Relaxed point defects in Zr3Ga3Al (Cmcm)

Each is one defect in a periodic cell, named by the atoms that it adds and removes. Nearby atoms may have rearranged, and its site needn't be the most stable one. Unless it was free, the lattice is the bulk crystal's, which may come from another functional.

One Zr vacancy (Al12Ga36Zr35), relaxed in r2SCAN:
83
Lattice="8.011 0 -3.8114 8.011 0 7.6228 18.0247 -17.3513 11.4342" pbc="T T T"
Zr 8.01 -1.428 -0.956
Zr 10.01 -3.659 0.957
Zr 14.024 -3.652 0.952
Ga 2.003 -0.832 0.952
Ga 6.007 -0.827 0.952
Ga 10.013 -0.833 0.954
Al 16.024 -8.669 2.85
Zr 10.03 -6.405 2.849
Zr 14.02 -6.414 2.853
Ga 8.01 -4.259 2.861
Ga 16.02 -4.256 2.857
Ga 12.022 -4.244 2.861
Zr 4.009 -1.424 2.861
Zr 8.01 -1.442 2.858
Zr 12.019 -1.432 2.857
Zr 20.013 -10.982 4.706
Al 14.041 -8.768 4.764
Al 18.004 -8.768 4.766
Ga 8.016 -6.062 4.76
Ga 12.019 -6.052 4.757
Ga 16.02 -6.036 4.766
Zr 10.015 -3.664 4.765
Zr 14.02 -3.653 4.768
Zr 18.023 -3.658 4.765
Ga 6.011 -0.825 4.764
Ga 10.011 -0.834 4.764
Ga 14.016 -0.825 4.765
Al 20.021 -8.653 6.612
Zr 20.003 -13.687 6.66
Ga 14.046 -11.27 6.677
Al 16.021 -8.67 6.68
Al 12.016 -8.626 6.67
Zr 10.015 -6.395 6.676
Zr 14.018 -6.395 6.667
Zr 18.024 -6.412 6.678
Ga 12.018 -4.251 6.672
Ga 16.024 -4.253 6.675
Ga 20.026 -4.242 6.671
Zr 8.01 -1.436 6.673
Zr 12.018 -1.439 6.667
Ga 18.14 -11.206 6.789
Ga 21.86 -11.221 6.782
Zr 24.075 -10.982 8.508
Zr 22.017 -15.89 8.575
Zr 26.04 -15.899 8.567
Ga 14.002 -13.093 8.587
Ga 18.031 -13.093 8.589
Ga 22.02 -13.092 8.559
Zr 15.978 -10.982 8.641
Al 14.019 -8.754 8.577
Al 18.005 -8.774 8.581
Al 22.053 -8.772 8.571
Ga 12.015 -6.05 8.586
Ga 16.016 -6.061 8.582
Ga 20.028 -6.026 8.576
Zr 14.019 -3.663 8.578
Ga 18.197 -11.224 10.365
Ga 21.919 -11.214 10.364
Ga 20.03 -16.517 10.482
Ga 24.033 -16.506 10.479
Ga 28.037 -16.521 10.483
Zr 16.021 -13.675 10.478
Zr 20.051 -13.69 10.486
Zr 24.011 -13.669 10.452
Ga 26.009 -11.271 10.471
Al 20.033 -8.654 10.541
Al 16.022 -8.619 10.478
Zr 14.005 -6.408 10.493
Zr 22.026 -15.903 12.377
Zr 26.035 -15.901 12.398
Zr 30.035 -15.899 12.399
Ga 18.04 -13.093 12.371
Ga 22.043 -13.097 12.39
Ga 26.021 -13.097 12.38
Zr 20.04 -10.982 12.442
Zr 24.034 -10.982 12.387
Al 18.022 -8.75 12.387
Ga 24.032 -16.507 14.296
Ga 28.036 -16.515 14.292
Ga 32.045 -16.508 14.293
Zr 20.028 -13.702 14.289
Zr 24.053 -13.671 14.319
Zr 26.047 -15.889 16.199

One Ga vacancy (Al12Ga35Zr36), relaxed in r2SCAN:
83
Lattice="8.011 0 -3.8114 8.011 0 7.6228 18.0247 -17.3513 11.4342" pbc="T T T"
Zr 8.013 -1.444 -0.953
Zr 14.002 -3.638 0.948
Zr 10.032 -3.64 0.961
Ga 2.002 -0.841 0.953
Ga 6.008 -0.841 0.952
Ga 10.008 -0.828 0.951
Zr 10.056 -6.375 2.835
Zr 13.981 -6.372 2.827
Ga 12.024 -4.263 2.836
Zr 12.016 -1.441 2.85
Al 16.016 -8.615 2.871
Ga 8.012 -4.25 2.861
Ga 16.019 -4.253 2.857
Zr 4.007 -1.441 2.865
Zr 8.012 -1.443 2.857
Zr 20.028 -10.961 4.76
Al 14.031 -8.71 4.774
Al 18.012 -8.711 4.756
Ga 7.993 -6.07 4.752
Ga 12.021 -6.092 4.758
Ga 16.023 -6.098 4.766
Zr 10.015 -3.673 4.756
Zr 14.023 -3.672 4.764
Zr 18.022 -3.674 4.771
Ga 6.015 -0.827 4.764
Ga 10.013 -0.84 4.763
Ga 14.019 -0.84 4.763
Al 20.022 -8.643 6.628
Zr 20.03 -13.691 6.672
Ga 14.021 -11.296 6.667
Ga 18.029 -11.289 6.664
Ga 22.032 -11.287 6.665
Al 12.016 -8.598 6.671
Al 16.026 -8.615 6.658
Zr 10.009 -6.38 6.664
Zr 14.027 -6.379 6.679
Zr 18.066 -6.372 6.705
Ga 12.017 -4.251 6.672
Ga 16.025 -4.253 6.676
Ga 20.022 -4.264 6.696
Zr 8.01 -1.444 6.67
Zr 12.016 -1.445 6.669
Zr 22.028 -15.919 8.577
Zr 26.034 -15.916 8.577
Ga 14.02 -13.104 8.572
Ga 18.022 -13.101 8.573
Ga 22.03 -13.103 8.576
Zr 16.024 -10.963 8.568
Zr 20.027 -10.978 8.575
Zr 24.028 -10.963 8.581
Al 14.032 -8.713 8.575
Al 18.004 -8.747 8.581
Al 22.054 -8.746 8.571
Ga 12.014 -6.094 8.585
Ga 16.042 -6.07 8.591
Zr 14.02 -3.673 8.588
Ga 20.025 -16.523 10.482
Ga 24.035 -16.523 10.482
Ga 28.036 -16.515 10.478
Zr 16.02 -13.694 10.48
Zr 20.021 -13.693 10.477
Zr 24.034 -13.696 10.483
Ga 18.021 -11.287 10.483
Ga 22.026 -11.289 10.485
Ga 26.033 -11.292 10.482
Al 16.022 -8.606 10.48
Al 20.034 -8.641 10.523
Zr 13.98 -6.374 10.509
Zr 22.027 -15.923 12.386
Zr 26.037 -15.916 12.386
Zr 30.04 -15.919 12.387
Ga 18.02 -13.101 12.386
Ga 22.028 -13.106 12.385
Ga 26.038 -13.104 12.385
Zr 20.025 -10.961 12.389
Zr 24.032 -10.97 12.387
Al 18.01 -8.711 12.389
Ga 24.036 -16.517 14.289
Ga 28.035 -16.516 14.296
Ga 32.046 -16.515 14.297
Zr 20.026 -13.691 14.287
Zr 24.033 -13.694 14.286
Zr 26.033 -15.912 16.2

One Al vacancy (Al11Ga36Zr36), relaxed in r2SCAN:
83
Lattice="8.011 0 -3.8114 8.011 0 7.6228 18.0247 -17.3513 11.4342" pbc="T T T"
Zr 8.005 -1.459 -0.953
Zr 14.026 -3.682 0.944
Ga 10.01 -0.854 0.949
Zr 10.012 -3.676 0.964
Ga 1.996 -0.853 0.954
Ga 6.003 -0.854 0.952
Zr 10.023 -6.432 2.897
Zr 14.017 -6.384 2.862
Ga 8.011 -4.269 2.852
Ga 12.019 -4.264 2.856
Ga 16.014 -4.262 2.864
Zr 4.001 -1.457 2.856
Zr 8.011 -1.459 2.853
Zr 12.014 -1.46 2.852
Al 15.921 -8.631 2.956
Al 18.016 -8.732 4.73
Zr 20.023 -10.992 4.772
Al 13.942 -8.751 4.827
Ga 7.98 -6.055 4.754
Ga 12.038 -6.059 4.777
Ga 16.028 -6.075 4.759
Zr 10.01 -3.697 4.763
Zr 14.006 -3.681 4.776
Zr 18.019 -3.676 4.76
Ga 6.006 -0.856 4.762
Ga 10.011 -0.865 4.764
Ga 14.012 -0.854 4.763
Zr 9.994 -6.428 6.633
Zr 20.021 -13.714 6.673
Ga 14.003 -11.31 6.657
Ga 18.019 -11.316 6.668
Ga 22.033 -11.311 6.679
Al 12.028 -8.628 6.719
Al 16.041 -8.636 6.654
Al 19.999 -8.64 6.685
Zr 14.031 -6.388 6.69
Zr 18.022 -6.388 6.671
Ga 12.008 -4.268 6.677
Ga 16.025 -4.263 6.676
Ga 20.017 -4.264 6.67
Zr 8.006 -1.459 6.671
Zr 12.011 -1.458 6.674
Al 22.096 -8.751 8.516
Zr 22.025 -15.932 8.575
Zr 26.031 -15.932 8.576
Ga 14.013 -13.119 8.573
Ga 18.013 -13.135 8.577
Ga 22.033 -13.112 8.576
Zr 16.013 -10.992 8.565
Zr 20.016 -10.995 8.577
Zr 24.046 -10.963 8.586
Al 14.005 -8.758 8.564
Al 18.024 -8.733 8.611
Ga 11.993 -6.078 8.559
Ga 16.037 -6.082 8.593
Ga 20.013 -6.077 8.584
Zr 14.015 -3.678 8.577
Al 15.977 -8.623 10.406
Al 20.117 -8.632 10.387
Ga 20.022 -16.544 10.479
Ga 24.029 -16.54 10.482
Ga 28.032 -16.539 10.482
Zr 16.005 -13.719 10.482
Zr 20.028 -13.721 10.474
Zr 24.021 -13.719 10.48
Ga 18.009 -11.374 10.47
Ga 26.041 -11.367 10.487
Ga 22.026 -11.312 10.477
Zr 13.997 -6.389 10.461
Zr 22.023 -15.933 12.389
Zr 26.032 -15.94 12.391
Zr 30.035 -15.936 12.386
Ga 18.019 -13.133 12.384
Ga 22.015 -13.114 12.379
Ga 26.033 -13.134 12.379
Zr 20.004 -10.968 12.368
Zr 24.031 -10.992 12.381
Ga 24.026 -16.537 14.293
Ga 28.037 -16.543 14.293
Ga 32.041 -16.541 14.29
Zr 20.032 -13.719 14.287
Zr 24.025 -13.71 14.284
Zr 26.031 -15.94 16.192
